Relaxed structures from a DFT study of As on Si's site next to F on C's site in SiC (P63mc)

They can include metastable forms and reference structures, such as a clean host or a free molecule. Learned potentials proposed many of the starting structures, and made any amorphous part.

A periodic cell (AsC199FSi199, charge +1, net moment 1 μB), relaxed in DD-r2SCAN (15.1% exact exchange):
400
Lattice="15.3472 0 0 -7.6736 13.2911 0 0 0 20.0951" pbc="T T T"
Si 3.069 5.314 -0.002
Si 6.138 5.314 -0.002
Si -1.536 7.973 -0.001
Si 1.533 7.971 -0.001
Si 10.743 7.972 -0.001
C 13.809 2.644 1.885
C 1.543 2.656 1.871
C 4.605 2.656 1.882
C 7.67 2.656 1.881
C 10.728 2.658 1.861
C -0.003 5.309 1.891
C 3.068 5.312 1.885
C 6.138 5.313 1.884
C 9.207 5.313 1.883
C 12.278 5.309 1.89
C -1.536 7.97 1.886
C 1.532 7.967 1.884
C 4.603 7.969 1.883
C 7.673 7.97 1.883
C 10.744 7.969 1.884
C -3.07 10.629 1.883
C -0.002 10.629 1.882
C 3.066 10.622 1.878
C 6.138 10.625 1.879
C 9.209 10.625 1.88
C -4.603 13.287 1.88
C -1.536 13.288 1.882
C 1.531 13.287 1.878
C 4.597 13.271 1.861
C 7.676 13.276 1.869
Si 12.242 1.748 2.452
Si 0.024 1.752 2.467
Si 3.076 1.767 2.505
Si 6.138 1.769 2.509
Si 9.2 1.767 2.504
Si -1.537 4.426 2.5
Si 1.537 4.426 2.51
Si 4.605 4.427 2.512
Si 7.672 4.427 2.511
Si 10.738 4.425 2.508
Si -3.07 7.086 2.514
Si -0.003 7.086 2.513
Si 3.068 7.085 2.512
Si 6.138 7.085 2.511
Si 9.208 7.085 2.511
Si -4.602 9.741 2.509
Si -1.536 9.744 2.511
Si 1.53 9.74 2.508
Si 4.602 9.74 2.508
Si 7.674 9.74 2.508
Si -6.133 12.394 2.501
Si -3.068 12.401 2.509
Si -0.003 12.401 2.509
Si 3.059 12.391 2.498
Si 6.136 12.395 2.496
C 12.232 1.736 4.326
C 0.026 1.747 4.361
C 3.073 1.768 4.399
C 6.139 1.77 4.4
C 9.205 1.768 4.398
C -1.537 4.393 4.442
C 1.535 4.426 4.406
C 4.604 4.428 4.403
C 7.674 4.428 4.402
C 10.743 4.424 4.403
C -3.066 7.078 4.406
C -0.006 7.079 4.405
C 3.067 7.085 4.403
C 6.139 7.086 4.403
C 9.21 7.085 4.403
C -4.6 9.741 4.399
C -1.536 9.743 4.402
C 1.527 9.737 4.399
C 4.601 9.741 4.4
C 7.674 9.742 4.4
C -6.131 12.393 4.394
C -3.069 12.402 4.4
C -0.003 12.401 4.4
C 3.055 12.386 4.39
C 6.136 12.396 4.393
Si 13.796 2.579 4.737
Si 1.548 2.658 5.014
Si 4.61 2.658 5.024
Si 7.671 2.657 5.022
Si 10.734 2.655 5.013
Si 0.01 5.315 5.03
Si 3.075 5.316 5.027
Si 6.14 5.315 5.024
Si 9.205 5.315 5.025
Si 12.265 5.312 5.037
Si -1.537 7.974 5.027
Si 1.534 7.97 5.025
Si 4.604 7.969 5.024
Si 7.674 7.97 5.023
Si 10.743 7.971 5.025
Si -3.069 10.631 5.022
Si -0.003 10.63 5.022
Si 3.061 10.617 5.018
Si 6.137 10.62 5.019
Si 9.213 10.622 5.018
Si -4.6 13.287 5.02
Si -1.535 13.29 5.022
Si 1.529 13.287 5.019
Si 4.582 13.255 4.995
Si 7.684 13.261 4.999
F 13.668 1.949 6.375
C 3.072 0.001 6.905
C 6.139 0.002 6.906
C 9.207 0 6.904
C 1.597 2.651 6.902
C 4.619 2.661 6.908
C 7.672 2.659 6.906
C 10.734 2.652 6.902
C 3.076 5.322 6.912
C 6.143 5.318 6.909
C 9.211 5.318 6.909
C -3.081 5.369 6.914
C 0.027 5.4 6.914
C -4.61 7.991 6.908
C -1.535 7.991 6.91
C 1.541 7.988 6.909
C 4.605 7.974 6.908
C 7.676 7.973 6.908
C -6.132 10.628 6.903
C -3.069 10.638 6.907
C -0.002 10.637 6.907
C 3.056 10.617 6.903
C 6.139 10.624 6.906
C 4.567 13.227 6.897
C -7.654 13.263 6.895
Si 13.797 0.648 7.541
Si 1.55 0.883 7.542
Si 4.61 0.89 7.536
Si 7.672 0.888 7.535
Si 10.735 0.883 7.541
Si 6.146 3.547 7.538
Si 9.201 3.545 7.537
Si 3.098 3.554 7.544
Si 4.612 6.205 7.54
Si 7.675 6.203 7.538
Si 10.729 6.23 7.545
Si -3.073 8.872 7.539
Si 0.003 8.87 7.54
Si 3.07 8.858 7.539
Si 6.141 8.852 7.537
Si 9.207 8.862 7.538
Si -4.6 11.52 7.537
Si -1.535 11.523 7.537
Si 1.531 11.519 7.536
Si 4.581 11.471 7.538
Si 7.688 11.486 7.537
As -0.048 3.562 7.556
Si 12.152 3.655 7.622
Si -1.539 6.237 7.551
Si 1.562 6.233 7.552
C 1.537 0.9 9.426
C 4.606 0.891 9.426
C 7.674 0.89 9.425
C 10.74 0.897 9.427
C 13.81 0.912 9.376
C 6.142 3.549 9.428
C 9.206 3.549 9.427
C 3.08 3.553 9.431
C -1.533 6.211 9.437
C 1.545 6.218 9.436
C 4.609 6.208 9.429
C 7.675 6.207 9.428
C 10.74 6.217 9.433
C -3.07 8.868 9.429
C 0.002 8.867 9.429
C 3.073 8.867 9.428
C 6.141 8.865 9.426
C 9.207 8.869 9.428
C -4.605 11.526 9.426
C -1.534 11.524 9.426
C 1.536 11.524 9.426
C 4.604 11.522 9.425
C 7.673 11.526 9.424
C 0.031 3.58 9.51
C 12.255 3.573 9.479
Si 0.011 0.009 10.042
Si 3.075 0.005 10.05
Si 6.14 0.004 10.049
Si 9.204 0.004 10.049
Si 12.264 0.006 10.043
Si -1.541 2.684 10.049
Si 1.562 2.668 10.072
Si 4.612 2.663 10.052
Si 7.673 2.662 10.051
Si 10.727 2.667 10.071
Si -3.078 5.345 10.076
Si 3.077 5.325 10.056
Si 6.142 5.321 10.051
Si 9.208 5.323 10.052
Si 0.013 5.355 10.079
Si -4.606 7.987 10.054
Si -1.534 7.988 10.055
Si 1.539 7.988 10.056
Si 4.607 7.979 10.051
Si 7.675 7.978 10.05
Si -6.137 10.638 10.051
Si -3.068 10.64 10.05
Si 0 10.639 10.05
Si 3.067 10.636 10.052
Si 6.139 10.634 10.051
C -0.004 0.01 11.921
C 3.07 0.006 11.931
C 6.139 0.005 11.932
C 9.209 0.005 11.931
C 12.282 0.008 11.922
C -1.534 2.662 11.928
C 1.542 2.662 11.945
C 4.607 2.662 11.934
C 7.674 2.662 11.934
C 10.739 2.661 11.945
C -3.069 5.33 11.949
C 3.072 5.322 11.937
C 6.14 5.32 11.934
C 9.209 5.321 11.934
C -4.604 7.982 11.936
C -1.534 7.983 11.937
C 1.536 7.983 11.937
C 4.605 7.979 11.933
C 7.674 7.979 11.932
C -6.14 10.639 11.931
C -3.07 10.639 11.933
C 0.001 10.638 11.933
C 3.07 10.638 11.933
C 6.14 10.637 11.93
C 0.002 5.332 11.951
Si 0.002 1.779 12.562
Si 3.075 1.775 12.569
Si 6.14 1.776 12.563
Si 9.205 1.774 12.568
Si 12.277 1.778 12.563
Si -1.534 4.44 12.567
Si 1.539 4.438 12.57
Si 4.607 4.434 12.564
Si 7.674 4.434 12.563
Si 10.742 4.437 12.568
Si -3.069 7.101 12.572
Si 0.001 7.102 12.574
Si 3.071 7.095 12.565
Si 6.14 7.092 12.562
Si 9.209 7.094 12.563
Si 7.674 9.75 12.561
Si -4.604 9.753 12.564
Si -1.535 9.755 12.564
Si 1.535 9.753 12.564
Si 4.605 9.75 12.561
Si -6.139 12.41 12.558
Si -3.068 12.409 12.562
Si 0 12.409 12.562
Si 3.069 12.41 12.558
Si 6.139 12.408 12.557
C 0 1.775 14.449
C 12.278 1.774 14.45
C 4.604 9.749 14.449
C 7.674 9.749 14.449
C -6.14 12.409 14.446
C 3.071 12.409 14.447
C 6.139 12.408 14.445
C 3.071 1.774 14.454
C 6.139 1.774 14.451
C 9.207 1.774 14.454
C -1.534 4.433 14.453
C 1.536 4.434 14.456
C 4.605 4.433 14.453
C 7.674 4.433 14.452
C 10.743 4.434 14.454
C -3.069 7.095 14.458
C 0 7.095 14.459
C 3.069 7.092 14.453
C 6.139 7.091 14.451
C 9.209 7.092 14.452
C -4.604 9.751 14.452
C -1.535 9.751 14.453
C 1.535 9.75 14.452
C -3.07 12.408 14.45
C 0 12.407 14.45
Si 0 0.002 15.069
Si 3.07 0.002 15.071
Si 6.139 0.002 15.071
Si 9.208 0.001 15.071
Si 12.278 0.002 15.069
Si -1.534 2.66 15.072
Si 1.536 2.66 15.072
Si 4.606 2.66 15.073
Si 7.672 2.66 15.072
Si 10.742 2.66 15.071
Si -3.07 5.32 15.074
Si 0 5.32 15.075
Si 3.071 5.32 15.074
Si 6.139 5.319 15.073
Si 9.208 5.32 15.073
Si -4.605 7.978 15.075
Si -1.535 7.98 15.077
Si 1.536 7.979 15.075
Si 4.605 7.977 15.072
Si 7.674 7.977 15.072
Si -6.139 10.635 15.07
Si -3.07 10.636 15.073
Si 0 10.636 15.073
Si 3.07 10.635 15.07
Si 6.139 10.634 15.068
C 0 -0.001 16.952
C 3.069 -0.001 16.954
C 6.138 0 16.955
C 9.207 -0.001 16.953
C 12.277 -0.001 16.952
C -1.535 2.658 16.955
C 1.534 2.658 16.955
C 4.604 2.658 16.955
C 7.672 2.658 16.954
C 10.742 2.659 16.954
C -3.069 5.317 16.957
C -0.001 5.317 16.958
C 3.069 5.318 16.957
C 6.139 5.317 16.956
C 9.208 5.318 16.956
C -4.605 7.975 16.958
C -1.535 7.976 16.96
C 1.534 7.975 16.958
C 4.604 7.975 16.955
C 7.673 7.975 16.955
C -6.139 10.633 16.953
C -3.07 10.633 16.956
C -0.001 10.633 16.956
C 3.068 10.632 16.953
C 6.139 10.632 16.951
Si 1.535 0.885 17.579
Si 4.604 0.886 17.582
Si 7.673 0.886 17.581
Si 10.741 0.885 17.577
Si 13.812 0.885 17.578
Si 0 3.544 17.581
Si 3.071 3.545 17.581
Si 6.138 3.545 17.583
Si 9.205 3.545 17.579
Si 12.277 3.544 17.58
Si -1.535 6.203 17.585
Si 1.534 6.202 17.585
Si 4.604 6.203 17.584
Si 7.673 6.203 17.583
Si 10.743 6.203 17.584
Si -3.07 8.861 17.585
Si 0 8.861 17.585
Si 3.069 8.86 17.583
Si 6.139 8.86 17.581
Si 9.208 8.86 17.583
Si -4.604 11.518 17.582
Si -1.535 11.519 17.583
Si 1.534 11.518 17.581
Si 4.604 11.515 17.577
Si 7.673 11.516 17.578
C 1.535 0.883 19.469
C 4.604 0.884 19.472
C 7.672 0.885 19.471
C 10.741 0.883 19.467
C 13.811 0.881 19.469
C -0.001 3.541 19.473
C 3.071 3.543 19.47
C 6.138 3.543 19.473
C 9.203 3.545 19.467
C 12.276 3.541 19.472
C -1.536 6.2 19.477
C 1.533 6.198 19.477
C 4.603 6.2 19.474
C 7.673 6.201 19.474
C 10.743 6.199 19.476
C -3.07 8.858 19.475
C -0.001 8.858 19.475
C 3.068 8.856 19.473
C 6.138 8.856 19.472
C 9.208 8.857 19.473
C -4.605 11.516 19.472
C -1.536 11.517 19.473
C 1.534 11.516 19.472
C 4.603 11.51 19.465
C 7.673 11.512 19.468
Si 1.539 2.657 20.082
Si 4.605 2.656 20.091
Si 7.671 2.656 20.09
Si 10.734 2.658 20.077
Si 13.811 2.654 20.082
Si -0.002 5.313 20.093
Si 9.206 5.314 20.092
Si 12.278 5.313 20.092
Si 4.603 7.971 20.093
Si 7.673 7.971 20.093
Si -3.07 10.631 20.093
Si -0.002 10.631 20.092
Si 3.067 10.627 20.088
Si 6.138 10.627 20.088
Si 9.209 10.628 20.09
Si -4.603 13.288 20.089
Si -1.536 13.289 20.092
Si 1.532 13.288 20.088
Si 4.6 13.279 20.075
Si 7.674 13.282 20.079

A periodic cell (AsC199FSi199), relaxed in DD-r2SCAN (15.1% exact exchange):
400
Lattice="15.3472 0 0 -7.6736 13.2911 0 0 0 20.0951" pbc="T T T"
Si 6.14 5.317 -0.002
Si -4.603 7.971 0.003
Si -1.536 7.972 0.002
Si 1.535 7.973 -0.001
Si 4.605 7.974 -0.001
Si 7.674 7.973 0
Si -3.071 10.63 0.002
Si -0.002 10.63 0
Si 9.209 10.628 -0.001
Si -1.537 13.289 -0.001
C 1.56 2.666 1.84
C 10.718 2.661 1.842
C 4.595 13.267 1.844
C 7.678 13.267 1.843
C 13.813 2.646 1.87
C 4.608 2.658 1.879
C 7.668 2.657 1.878
C 0.008 5.317 1.869
C 3.075 5.317 1.879
C 6.141 5.316 1.883
C 9.207 5.313 1.881
C 12.274 5.311 1.872
C -1.537 7.967 1.888
C 1.535 7.971 1.883
C 4.606 7.974 1.883
C 7.674 7.972 1.884
C 10.745 7.967 1.89
C -3.072 10.627 1.887
C -0.004 10.627 1.884
C 3.066 10.625 1.878
C 6.138 10.63 1.878
C 9.209 10.626 1.884
C -4.606 13.287 1.881
C -1.539 13.287 1.882
C 1.527 13.286 1.876
Si 0.053 1.743 2.414
Si 12.225 1.743 2.419
Si 3.079 1.77 2.502
Si 6.137 1.769 2.51
Si 9.197 1.767 2.502
Si -1.53 4.447 2.466
Si 1.543 4.429 2.496
Si 4.608 4.43 2.511
Si 7.673 4.427 2.512
Si 10.74 4.423 2.503
Si -3.07 7.077 2.522
Si 0.002 7.089 2.511
Si 3.072 7.089 2.512
Si 6.14 7.088 2.513
Si 9.208 7.084 2.515
Si -4.605 9.739 2.518
Si -1.538 9.74 2.516
Si 1.532 9.743 2.511
Si 4.603 9.746 2.511
Si 7.672 9.744 2.513
Si -6.14 12.397 2.51
Si -3.073 12.4 2.514
Si -0.007 12.399 2.511
Si 3.059 12.395 2.5
Si 6.137 12.404 2.495
C 0.07 1.746 4.261
C 12.215 1.744 4.27
C 3.077 1.771 4.395
C 6.136 1.767 4.399
C 9.198 1.764 4.393
C -1.519 4.409 4.373
C 1.546 4.432 4.391
C 4.609 4.431 4.401
C 7.675 4.426 4.402
C 10.744 4.417 4.395
C -3.064 7.052 4.419
C 0.001 7.08 4.403
C 3.073 7.091 4.402
C 6.14 7.089 4.403
C 9.208 7.082 4.404
C -4.607 9.734 4.409
C -1.542 9.733 4.406
C 1.529 9.743 4.4
C 7.67 9.748 4.402
C 4.603 9.751 4.401
C -6.149 12.403 4.406
C -3.079 12.399 4.404
C -0.012 12.396 4.399
C 3.055 12.397 4.39
C 6.133 12.416 4.389
Si 13.819 2.588 4.548
Si 3.061 -0.001 5.025
Si 15.337 0.014 5.025
Si 10.731 2.649 5.011
Si 1.545 2.661 4.993
Si 4.609 2.659 5.024
Si 7.668 2.653 5.024
Si 0.018 5.31 5.017
Si 3.08 5.321 5.025
Si 6.144 5.317 5.025
Si 9.211 5.309 5.025
Si 12.285 5.263 5.048
Si -1.538 7.959 5.031
Si 1.538 7.975 5.027
Si 4.608 7.98 5.025
Si 7.675 7.975 5.025
Si 10.747 7.956 5.031
Si -3.076 10.625 5.027
Si -0.008 10.625 5.025
Si 3.063 10.631 5.023
Si 6.136 10.643 5.022
Si 9.204 10.631 5.029
Si -1.544 13.286 5.024
Si 1.521 13.284 5.02
Si 4.585 13.287 5
F 13.84 2.094 6.089
C 3.051 0.008 6.909
C 12.229 0 6.887
C 15.273 0.092 6.929
C 10.689 2.633 6.894
C 1.598 2.666 6.892
C 4.615 2.663 6.907
C 7.658 2.654 6.907
C 12.333 5.185 6.935
C 3.088 5.33 6.91
C 6.149 5.321 6.908
C 9.216 5.307 6.909
C 0.051 5.401 6.906
C 10.754 7.945 6.914
C -1.539 7.958 6.915
C 1.55 7.997 6.909
C 4.612 7.987 6.908
C 7.677 7.98 6.908
C -3.08 10.627 6.91
C -0.013 10.624 6.908
C 3.064 10.64 6.907
C 9.194 10.649 6.911
C 6.134 10.653 6.906
C -1.553 13.287 6.907
C 1.501 13.277 6.904
Si 1.508 0.898 7.541
Si 4.592 0.891 7.536
Si 7.655 0.883 7.535
Si 10.703 0.876 7.528
Si 6.142 3.547 7.537
Si 9.196 3.534 7.531
Si 3.096 3.559 7.538
Si 10.776 6.145 7.544
Si 1.572 6.238 7.547
Si 4.62 6.215 7.537
Si 7.686 6.206 7.537
Si -3.071 8.852 7.539
Si -0.002 8.855 7.539
Si 3.078 8.878 7.537
Si 6.146 8.878 7.535
Si 9.211 8.86 7.538
Si -4.613 11.525 7.536
Si -1.545 11.515 7.536
Si 1.521 11.514 7.535
Si 4.594 11.536 7.53
Si 7.649 11.576 7.537
Si 13.613 1.032 7.625
As -0.024 3.566 7.582
Si -1.535 6.182 7.55
Si 12.268 3.319 7.687
C 1.53 0.904 9.435
C 4.601 0.891 9.427
C 7.667 0.887 9.427
C 10.735 0.891 9.428
C 6.141 3.55 9.428
C 9.204 3.543 9.428
C 3.079 3.554 9.429
C -1.53 6.197 9.442
C 1.548 6.22 9.435
C 4.612 6.212 9.428
C 7.679 6.208 9.427
C 10.749 6.201 9.433
C -3.068 8.861 9.429
C 0 8.862 9.43
C 3.075 8.872 9.428
C 6.143 8.873 9.426
C 9.211 8.867 9.427
C -4.607 11.526 9.427
C -1.539 11.52 9.427
C 1.53 11.521 9.426
C 4.602 11.533 9.425
C 7.671 11.536 9.429
C 13.808 0.898 9.493
C 0.038 3.579 9.542
C 12.252 3.558 9.537
Si 3.065 0.008 10.048
Si 6.134 0.002 10.047
Si 9.203 0.003 10.048
Si 4.609 2.663 10.05
Si 7.672 2.66 10.049
Si 6.144 5.322 10.048
Si 9.212 5.315 10.048
Si -4.604 7.976 10.046
Si 4.61 7.985 10.047
Si 7.676 7.981 10.046
Si -6.142 10.642 10.044
Si -3.073 10.636 10.047
Si -0.003 10.636 10.048
Si 3.07 10.644 10.047
Si 6.138 10.647 10.045
Si -0.002 0.011 10.062
Si 12.268 0.009 10.067
Si -1.543 2.67 10.105
Si 1.563 2.667 10.083
Si 10.726 2.658 10.085
Si -3.074 5.325 10.081
Si 3.078 5.326 10.052
Si 0.018 5.351 10.089
Si -1.534 7.976 10.052
Si 1.541 7.989 10.053
C 0.005 0.007 11.946
C 3.07 0.004 11.934
C 6.137 0.002 11.932
C 9.204 0.002 11.935
C 12.272 0.006 11.948
C 4.607 2.662 11.935
C 7.673 2.66 11.934
C 3.074 5.323 11.936
C 6.142 5.321 11.932
C 9.21 5.318 11.934
C -4.604 7.978 11.933
C -1.534 7.981 11.938
C 1.537 7.984 11.937
C 4.607 7.981 11.931
C 7.675 7.979 11.931
C -6.14 10.638 11.93
C -3.071 10.636 11.932
C -0.002 10.636 11.933
C 3.069 10.64 11.932
C 6.139 10.641 11.931
C -1.527 2.669 11.976
C 1.547 2.661 11.958
C 10.733 2.656 11.96
C -3.067 5.33 11.96
C 0.006 5.335 11.962
Si 0.007 1.776 12.579
Si 3.077 1.773 12.572
Si 6.139 1.774 12.561
Si 9.202 1.771 12.572
Si 12.276 1.777 12.578
Si -1.532 4.444 12.583
Si 1.541 4.438 12.573
Si 4.608 4.434 12.561
Si 7.675 4.433 12.56
Si 10.743 4.435 12.571
Si -3.069 7.098 12.572
Si 0.002 7.104 12.575
Si 3.072 7.096 12.562
Si 6.141 7.093 12.559
Si 9.209 7.092 12.559
Si -4.606 9.75 12.558
Si -1.536 9.752 12.561
Si 1.535 9.754 12.561
Si 4.605 9.754 12.558
Si 7.673 9.752 12.557
Si -6.137 12.408 12.564
Si -3.071 12.407 12.56
Si -0.003 12.407 12.56
Si 3.065 12.409 12.566
Si 6.139 12.412 12.564
C 6.14 7.092 14.45
C -4.604 9.749 14.449
C 7.674 9.749 14.448
C 4.604 9.75 14.449
C 0.005 1.774 14.464
C 3.074 1.772 14.458
C 6.139 1.772 14.45
C 9.204 1.772 14.458
C 12.277 1.775 14.463
C -1.533 4.438 14.467
C 1.538 4.435 14.459
C 4.606 4.433 14.451
C 7.674 4.432 14.451
C 10.743 4.434 14.458
C -3.069 7.096 14.46
C 0.001 7.098 14.461
C 3.07 7.093 14.451
C 9.209 7.092 14.45
C -1.535 9.75 14.452
C 1.534 9.751 14.451
C -6.136 12.406 14.454
C -3.069 12.406 14.45
C -0.002 12.406 14.451
C 3.066 12.407 14.454
C 6.139 12.408 14.453
Si 0.002 0 15.072
Si 3.072 -0.001 15.073
Si 6.138 0.001 15.071
Si 9.205 0 15.073
Si 12.277 0.001 15.072
Si -1.533 2.661 15.075
Si 1.539 2.661 15.075
Si 4.608 2.66 15.071
Si 7.671 2.659 15.071
Si 10.74 2.66 15.074
Si -3.07 5.322 15.076
Si 0.003 5.323 15.077
Si 3.073 5.321 15.071
Si 6.14 5.319 15.07
Si 9.208 5.32 15.071
Si -4.605 7.979 15.073
Si -1.535 7.981 15.077
Si 1.536 7.981 15.074
Si 4.605 7.978 15.069
Si 7.674 7.977 15.069
Si -6.138 10.633 15.07
Si -3.07 10.634 15.071
Si -0.001 10.635 15.072
Si 3.068 10.635 15.07
Si 6.139 10.634 15.067
C 6.139 10.631 16.949
C 6.138 -0.001 16.955
C -1.534 2.659 16.956
C 1.538 2.66 16.956
C 4.607 2.659 16.953
C 7.671 2.658 16.953
C 10.74 2.659 16.955
C -3.07 5.319 16.958
C 0.002 5.32 16.958
C 3.073 5.32 16.953
C 6.14 5.318 16.954
C 9.207 5.319 16.954
C -4.605 7.976 16.957
C -1.535 7.977 16.96
C 1.536 7.977 16.957
C 4.605 7.976 16.954
C 7.674 7.976 16.954
C -6.137 10.631 16.953
C -3.07 10.632 16.956
C -0.001 10.632 16.956
C 3.068 10.631 16.953
C -7.672 13.288 16.954
C -4.602 13.289 16.955
C 1.531 13.289 16.955
C 4.603 13.289 16.953
Si 1.537 0.884 17.576
Si 4.604 0.886 17.582
Si 7.671 0.886 17.582
Si 10.74 0.884 17.576
Si 13.812 0.884 17.575
Si 0.002 3.546 17.577
Si 3.075 3.548 17.576
Si 6.139 3.546 17.582
Si 9.203 3.547 17.576
Si 12.277 3.545 17.577
Si -1.535 6.204 17.583
Si 1.538 6.205 17.582
Si 4.607 6.205 17.582
Si 7.673 6.204 17.583
Si 10.741 6.204 17.583
Si -3.07 8.861 17.586
Si 0 8.861 17.586
Si 3.07 8.861 17.583
Si 6.14 8.86 17.581
Si 9.209 8.86 17.585
Si -4.604 11.517 17.583
Si -1.536 11.518 17.584
Si 1.533 11.517 17.582
Si 4.604 11.514 17.575
Si 7.674 11.513 17.576
C 1.537 0.883 19.462
C 4.603 0.885 19.472
C 7.67 0.885 19.471
C 10.738 0.882 19.462
C 13.812 0.88 19.462
C 0.002 3.544 19.465
C 3.079 3.549 19.46
C 6.139 3.545 19.471
C 9.199 3.547 19.46
C 12.275 3.542 19.465
C -1.535 6.201 19.472
C 1.539 6.203 19.47
C 4.607 6.204 19.472
C 7.673 6.203 19.473
C 10.741 6.201 19.472
C -3.07 8.858 19.477
C -0.001 8.858 19.476
C 3.07 8.857 19.472
C 6.14 8.857 19.472
C 9.21 8.857 19.476
C -4.605 11.516 19.474
C -1.537 11.517 19.474
C 1.532 11.515 19.472
C 4.603 11.508 19.46
C 7.674 11.507 19.461
Si 1.549 2.662 20.065
Si 4.607 2.659 20.089
Si 7.67 2.658 20.09
Si 10.729 2.66 20.066
Si 13.812 2.655 20.071
Si 0.004 5.317 20.081
Si 3.074 5.318 20.089
Si 9.206 5.315 20.091
Si 12.275 5.315 20.084
Si 3.068 10.628 20.09
Si 6.139 10.628 20.088
Si -4.604 13.288 20.091
Si 1.53 13.288 20.088
Si 4.6 13.277 20.067
Si 7.676 13.276 20.066
